Relaxed point defects in Bi25VO40 (C2)

Each is one defect in a periodic cell, named by the atoms that it adds and removes. Nearby atoms may have rearranged, and its site needn't be the most stable one. Unless it was free, the lattice is the bulk crystal's, which may come from another functional.

Pb in place of one Bi atom (Bi24O40PbV, charge +1), loosely relaxed in r2SCAN:
66
Lattice="7.2956 -5.1398 0.0054 7.2956 5.1398 0.0054 0.0031 0 14.5606" pbc="T T T"
Bi 7.305 -5.098 0.013
O 10.093 -3.099 0.015
O 12.927 -1.081 0.038
O 10.026 -0.005 0.827
Bi 3.667 0.264 1.077
Bi 8.719 -1.788 1.179
Bi 8.425 1.833 1.458
O 7.322 -3.876 1.637
O 5.396 1.42 1.802
O 5.465 -1.31 1.936
Bi 4.758 -3.257 2.221
O 10.003 2.55 2.644
Bi 5.076 3.358 2.563
O 9.916 -2.5 2.753
O 8.115 0.143 2.807
O 7.278 3.237 2.755
Bi 1.09 -0.202 3.724
Bi 6.217 -0.172 3.672
O 7.259 -1.994 4.383
O 13.746 0.092 4.512
O 4.543 -2.614 4.623
O 4.686 2.601 4.578
Bi 9.439 -1.855 4.816
Bi 9.798 1.806 5.097
O 8.9 3.668 5.415
O 9.045 -3.777 5.51
Bi 6.156 -3.318 5.813
O 7.278 0.955 5.869
Pb 3.705 0.215 6.191
Bi 5.827 3.326 6.195
O 11.838 -0.042 6.447
O 8.804 -0.943 7.309
V 7.342 -0.008 7.304
O 10.242 2.085 7.263
O 4.357 2.158 7.314
O 5.995 -1.083 7.363
O 2.789 -0.018 8.213
Bi 10.952 0.28 8.328
Bi 8.801 3.397 8.375
Bi 8.492 -3.329 8.71
O 7.29 1.008 8.698
O 5.425 -3.75 9.027
O 5.56 3.784 9.178
Bi 4.774 1.851 9.421
Bi 5.17 -1.795 9.742
O 10.041 -2.566 9.926
O 0.811 0.101 10.024
O 9.905 2.561 9.978
O 7.317 -2.025 10.176
Bi 8.36 -0.199 10.892
Bi 13.512 -0.192 10.906
O 4.675 -2.473 11.803
O 6.468 0.13 11.758
O 7.303 3.223 11.794
O 4.569 2.597 11.96
Bi 9.522 3.343 11.986
Bi 9.829 -3.253 12.348
O 9.093 -1.313 12.641
O 9.205 1.404 12.729
O 7.28 -3.916 12.919
Bi 6.144 1.827 13.11
Bi 5.861 -1.792 13.395
Bi 10.919 0.248 13.5
O 4.565 -0.002 13.744
O 4.477 -3.097 14.537
O 1.686 -1.082 14.547

Pb in place of one Bi atom (Bi24O40PbV, atomic moments summing to 0.8 μB), loosely relaxed in r2SCAN:
66
Lattice="7.2956 -5.1398 0.0054 7.2956 5.1398 0.0054 0.0031 0 14.5606" pbc="T T T"
O 10.027 -3.152 0.008
O 12.748 -1.156 0.041
Bi 7.3 5.093 0.021
O 10.009 -0.017 0.838
Bi 3.634 0.195 1.034
Bi 8.667 -1.834 1.198
Bi 8.469 1.829 1.418
O 7.317 -3.836 1.657
O 5.399 1.391 1.8
O 5.484 -1.33 1.929
Bi 4.831 -3.293 2.225
Bi 5.071 3.33 2.5
O 10.033 2.527 2.638
O 7.285 3.245 2.735
O 9.905 -2.501 2.754
O 8.109 0.153 2.8
Bi 6.202 -0.134 3.643
Bi 1.07 -0.182 3.691
O 7.261 -1.965 4.394
O 13.747 0.116 4.516
O 4.552 -2.594 4.63
O 4.669 2.615 4.572
Bi 9.445 -1.832 4.805
Bi 9.814 1.838 5.078
O 8.903 3.69 5.389
O 9.055 -3.749 5.508
Bi 6.166 -3.285 5.813
O 7.275 0.974 5.869
Pb 3.702 0.239 6.181
Bi 5.817 3.336 6.175
O 11.846 -0.025 6.454
O 8.806 -0.925 7.311
V 7.344 0.012 7.303
O 10.239 2.101 7.258
O 4.36 2.173 7.32
O 6.001 -1.069 7.363
O 2.783 0.001 8.205
Bi 10.962 0.306 8.336
Bi 8.814 3.406 8.392
Bi 8.475 -3.298 8.714
O 7.293 1.028 8.696
O 5.426 -3.72 9.024
O 5.55 3.81 9.205
Bi 4.766 1.881 9.442
Bi 5.165 -1.774 9.752
O 10.032 -2.545 9.919
O 0.81 0.126 10.025
O 9.92 2.577 9.984
O 7.316 -1.999 10.171
Bi 8.374 -0.159 10.924
Bi 13.532 -0.162 10.943
O 4.689 -2.479 11.8
O 6.471 0.136 11.764
O 7.293 3.234 11.815
O 4.535 2.57 11.963
Bi 9.523 3.316 12.047
Bi 9.754 -3.29 12.343
O 9.067 -1.334 12.651
O 9.198 1.377 12.73
O 7.293 -3.9 12.898
Bi 6.096 1.823 13.148
Bi 5.911 -1.835 13.373
Bi 10.948 0.182 13.543
O 4.583 -0.022 13.735
O 4.551 -3.154 14.542
O 1.857 -1.155 14.537

Pb in place of one Bi atom (Bi49O80PbV2, charge -1), relaxed in r2SCAN:
132
Lattice="0 10.2796 0 -0.0031 0 -14.5606 -14.5911 0 -0.0108" pbc="T T T"
Bi -7.288 4.978 -14.564
Bi -14.577 10.12 -14.557
O -9.282 3.844 -14.527
O -1.99 8.971 -14.504
O -11.897 5.069 -13.75
O -4.606 10.199 -13.744
Bi -11.006 0.043 -13.574
Bi -3.706 5.165 -13.581
Bi -13.272 3.212 -13.372
Bi -5.984 8.339 -13.363
Bi -6.031 1.767 -13.192
Bi -13.34 6.925 -13.217
O -14.583 1.281 -12.885
O -7.283 6.391 -12.861
O -9.209 1.324 -12.699
O -1.787 3.776 -12.66
O -1.923 6.455 -12.73
O -9.087 8.903 -12.648
Bi -2.343 1.779 -12.337
Bi -9.674 6.914 -12.336
Bi -2.246 8.434 -12.173
Bi -9.549 3.301 -12.147
O -7.278 3.321 -11.956
O -0.007 8.466 -12.004
O -4.496 2.456 -11.947
O -11.813 7.594 -11.946
O -6.476 0.123 -11.756
O -11.989 2.632 -11.823
O -13.788 5.292 -11.773
O -4.719 7.746 -11.807
Bi -6.267 5.025 -10.982
Bi -1.11 5.012 -10.967
Bi -8.4 10.139 -10.955
Bi -13.536 10.136 -10.939
O -0.027 3.174 -10.195
O -7.297 8.293 -10.147
O -0.836 0.122 -10.039
O -9.946 2.644 -9.992
O -8.11 5.285 -10.024
O -2.641 7.739 -9.982
O -2.703 2.568 -9.92
O -10.029 7.68 -9.938
Bi -12.434 3.325 -9.783
Bi -5.122 8.534 -9.805
Bi -4.74 1.902 -9.534
Bi -12.084 6.976 -9.537
O -12.966 8.842 -9.259
O -5.483 3.832 -9.241
O -12.844 1.399 -9.088
O -5.403 6.601 -9.012
O -7.33 1.032 -8.701
Bi -1.082 1.878 -8.748
O -0.041 6.188 -8.699
Bi -8.436 7.018 -8.729
Pb -10.907 0.258 -8.397
Bi -8.804 3.345 -8.391
Bi -1.471 8.495 -8.424
Bi -3.656 5.487 -8.344
O -10.032 5.142 -8.11
O -2.743 10.264 -8.115
V -7.247 0.056 -7.279
O -4.358 2.12 -7.328
O -13.187 4.211 -7.308
O -1.428 4.19 -7.268
V -0.017 5.198 -7.281
O -11.651 7.259 -7.343
O -5.797 9.382 -7.302
O -10.262 2.207 -7.235
O -2.915 7.253 -7.25
O -8.598 9.268 -7.196
O -4.537 5.129 -6.464
O -11.825 0.005 -6.382
Bi -3.621 0.335 -6.234
Bi -5.797 3.354 -6.165
Bi -10.921 5.488 -6.229
Bi -13.068 8.535 -6.169
O -7.244 1.077 -5.884
Bi -13.409 1.839 -5.878
O -0.018 6.186 -5.868
Bi -6.176 7.049 -5.851
O -1.868 1.448 -5.558
O -9.179 6.598 -5.55
O -9.075 3.845 -5.323
O -1.803 8.972 -5.329
Bi -9.838 1.905 -5.101
Bi -2.53 7.038 -5.045
Bi -2.134 3.388 -4.79
Bi -9.458 8.543 -4.787
O -11.868 2.586 -4.654
O -4.58 7.72 -4.659
O -13.782 0.131 -4.559
O -4.644 2.6 -4.6
O -6.474 5.286 -4.58
O -11.927 7.72 -4.61
O -14.572 3.132 -4.431
O -7.29 8.284 -4.399
Bi -13.488 4.972 -3.634
Bi -8.316 5.024 -3.598
Bi -6.186 10.141 -3.602
Bi -1.034 10.17 -3.586
O -8.104 0.131 -2.812
O -2.58 2.618 -2.771
O -0.815 5.261 -2.828
O -9.889 7.777 -2.765
O -10.093 2.476 -2.608
O -7.292 3.325 -2.627
O -2.795 7.601 -2.62
O -0.016 8.455 -2.626
Bi -5.027 3.291 -2.423
Bi -12.339 8.419 -2.436
Bi -12.209 1.773 -2.241
Bi -4.936 6.914 -2.229
O -5.372 1.312 -1.877
O -12.817 3.756 -1.933
O -12.687 6.449 -1.881
O -5.513 8.905 -1.914
O -0.021 1.238 -1.699
O -7.301 6.399 -1.692
Bi -8.549 1.787 -1.38
Bi -1.249 6.908 -1.388
Bi -1.31 3.193 -1.207
Bi -8.621 8.352 -1.202
Bi -3.575 0.029 -0.994
Bi -10.876 5.179 -1.004
O -2.682 5.062 -0.836
O -9.97 10.221 -0.822
O -5.282 3.809 -0.082
O -12.568 8.968 -0.082
O -11.987 1.835 -0.009
O -2.608 1.834 -0.01
O -9.913 6.981 -0.017
O -4.688 6.972 -0.002

One interstitial H atom (Bi25HO40V, charge +1), loosely relaxed in r2SCAN:
67
Lattice="7.2956 -5.1398 0.0054 7.2956 5.1398 0.0054 0.0031 0 14.5606" pbc="T T T"
Bi 7.369 5.021 0.013
O 12.716 -0.941 0.153
O 9.944 -0.005 0.818
Bi 3.696 0.208 1.06
Bi 8.616 -1.877 1.175
Bi 8.465 1.783 1.449
O 7.185 -3.813 1.572
O 5.431 1.42 1.811
O 5.46 -1.311 1.94
Bi 4.886 -3.309 2.211
Bi 5.056 3.358 2.499
O 10.018 2.467 2.686
O 7.27 3.329 2.725
O 9.852 -2.521 2.753
O 8.106 0.117 2.861
Bi 1.02 -0.108 3.646
Bi 6.199 -0.166 3.684
O 7.259 -1.991 4.423
O 4.556 -2.526 4.647
O 13.741 0.154 4.577
O 4.63 2.618 4.597
Bi 9.436 -1.741 4.756
Bi 9.808 1.906 5.017
O 9.041 3.837 5.347
O 9.159 -3.672 5.557
O 7.254 1.068 5.831
Bi 6.109 -3.247 5.871
Bi 3.611 0.355 6.226
Bi 5.785 3.387 6.171
O 11.795 0.007 6.438
O 10.211 2.162 7.24
O 5.885 -0.916 7.302
O 8.714 -0.857 7.303
V 7.281 0.112 7.275
O 4.345 2.131 7.307
O 2.747 0.013 8.11
Bi 10.919 0.379 8.327
Bi 8.749 3.396 8.351
Bi 8.398 -3.21 8.735
O 7.253 1.153 8.651
O 5.4 -3.646 8.942
O 5.494 3.847 9.181
Bi 4.752 1.929 9.488
Bi 5.123 -1.724 9.733
O 9.998 -2.525 9.926
O 9.889 2.601 9.932
O 0.799 0.167 9.988
O 7.256 -1.976 10.18
Bi 8.398 -0.11 10.947
Bi 13.53 -0.117 10.934
O 6.471 0.183 11.747
O 4.639 -2.439 11.773
O 7.251 3.295 11.816
O 4.487 2.573 11.984
Bi 9.512 3.324 11.994
Bi 9.718 -3.28 12.325
O 9.012 -1.338 12.65
O 9.192 1.362 12.613
O 7.113 -3.926 12.932
Bi 6.075 1.805 13.141
Bi 5.958 -1.888 13.311
Bi 10.984 0.132 13.573
O 4.662 0.039 13.77
O 4.537 -3.14 14.534
H 3.24 -2.21 14.521
O 2.418 -1.626 14.543
O 9.95 -3.199 14.553

One interstitial H atom (Bi25HO40V, charge -1), loosely relaxed in r2SCAN:
67
Lattice="7.2956 -5.1398 0.0054 7.2956 5.1398 0.0054 0.0031 0 14.5606" pbc="T T T"
O 9.911 -3.26 0.036
O 12.564 -1.257 0.067
Bi 7.277 4.986 0.084
O 9.974 -0.026 0.874
Bi 3.614 0.06 1.038
Bi 8.6 -1.923 1.248
Bi 8.497 1.808 1.424
O 7.333 -3.83 1.735
O 5.351 1.329 1.866
O 5.474 -1.368 1.955
Bi 4.841 -3.382 2.298
Bi 4.991 3.318 2.481
O 10.052 2.56 2.644
O 7.296 3.343 2.677
O 9.901 -2.539 2.791
O 8.084 0.178 2.869
Bi 1.06 -0.104 3.647
Bi 6.162 -0.148 3.636
H 10.876 0.045 3.758
O 7.303 -1.945 4.439
O 4.595 -2.523 4.648
O 13.792 0.146 4.605
O 4.627 2.593 4.631
Bi 9.554 -1.679 4.777
Bi 9.861 1.859 4.992
O 1.85 -1.279 5.366
O 9.179 -3.675 5.562
Bi 6.204 -3.22 5.839
O 7.259 1.05 5.923
Bi 3.577 0.319 6.215
Bi 5.791 3.359 6.207
O 11.823 -0.03 6.51
V 7.299 0.08 7.346
O 4.353 2.121 7.342
O 10.234 2.102 7.268
O 5.923 -0.968 7.377
O 8.743 -0.877 7.384
O 2.766 -0.017 8.139
Bi 10.942 0.356 8.382
Bi 8.798 3.35 8.405
O 7.267 1.112 8.736
Bi 8.384 -3.221 8.756
O 5.421 -3.673 9.025
O 5.527 3.802 9.261
Bi 4.735 1.894 9.53
Bi 5.101 -1.755 9.815
O 9.989 -2.547 9.936
O 0.797 0.151 10.023
O 9.94 2.593 9.988
O 7.277 -1.973 10.195
Bi 8.38 -0.117 11.008
Bi 13.548 -0.133 11.005
O 4.701 -2.517 11.83
O 6.453 0.156 11.776
O 7.271 3.299 11.947
O 4.477 2.501 11.972
Bi 9.516 3.306 12.201
Bi 9.638 -3.34 12.384
O 8.988 -1.378 12.69
O 9.157 1.34 12.737
O 7.28 -3.923 12.912
Bi 6.008 1.797 13.218
Bi 5.961 -1.937 13.401
Bi 10.991 0.061 13.618
O 4.599 -0.067 13.757
O 1.982 -1.31 14.496
O 11.95 1.852 14.567

One interstitial H atom (Bi25HO40V, atomic moments summing to 0.8 μB), loosely relaxed in r2SCAN:
67
Lattice="7.2956 -5.1398 0.0054 7.2956 5.1398 0.0054 0.0031 0 14.5606" pbc="T T T"
O 10.028 -3.163 0.038
O 12.692 -1.136 0.069
Bi 7.287 5.038 0.07
O 9.979 -0.021 0.869
Bi 3.662 0.16 1.08
Bi 8.668 -1.867 1.226
Bi 8.429 1.819 1.478
O 7.329 -3.857 1.669
O 5.375 1.355 1.876
O 5.454 -1.352 1.958
Bi 12.064 1.777 2.303
Bi 5.007 3.345 2.558
O 10.016 2.574 2.663
O 9.915 -2.538 2.788
O 7.289 3.282 2.778
O 8.087 0.156 2.875
Bi 6.168 -0.185 3.664
Bi 1.075 -0.144 3.688
H 10.888 0.047 3.737
O 7.299 -1.984 4.42
O 4.58 -2.535 4.644
O 13.788 0.117 4.61
O 4.633 2.582 4.636
Bi 9.531 -1.705 4.785
Bi 9.851 1.83 5.022
O 9.128 3.836 5.403
O 9.185 -3.701 5.563
Bi 6.185 -3.243 5.834
O 7.272 1.039 5.927
Bi 3.596 0.305 6.226
Bi 5.801 3.353 6.213
O 11.817 -0.043 6.503
V 7.302 0.065 7.347
O 4.357 2.103 7.339
O 10.237 2.088 7.282
O 5.921 -0.978 7.372
O 8.743 -0.898 7.382
O 2.77 -0.03 8.145
Bi 10.932 0.323 8.373
Bi 8.786 3.34 8.388
O 7.271 1.09 8.744
Bi 8.409 -3.252 8.757
O 5.415 -3.71 9.035
O 5.539 3.782 9.225
Bi 4.75 1.871 9.512
Bi 5.117 -1.782 9.8
O 10.006 -2.564 9.943
O 0.806 0.124 10.02
O 9.914 2.588 9.996
O 7.281 -2 10.2
Bi 8.368 -0.162 10.975
Bi 13.537 -0.169 10.96
O 4.679 -2.511 11.828
O 6.45 0.143 11.773
O 7.274 3.234 11.845
O 4.511 2.53 11.975
Bi 9.496 3.31 12.106
Bi 9.716 -3.32 12.393
O 9.013 -1.368 12.686
O 9.164 1.354 12.73
O 7.269 -3.95 12.95
Bi 6.074 1.794 13.172
Bi 5.896 -1.893 13.422
Bi 10.94 0.162 13.589
O 4.589 -0.042 13.765
O 1.843 -1.213 14.515
O 4.514 -3.176 14.56
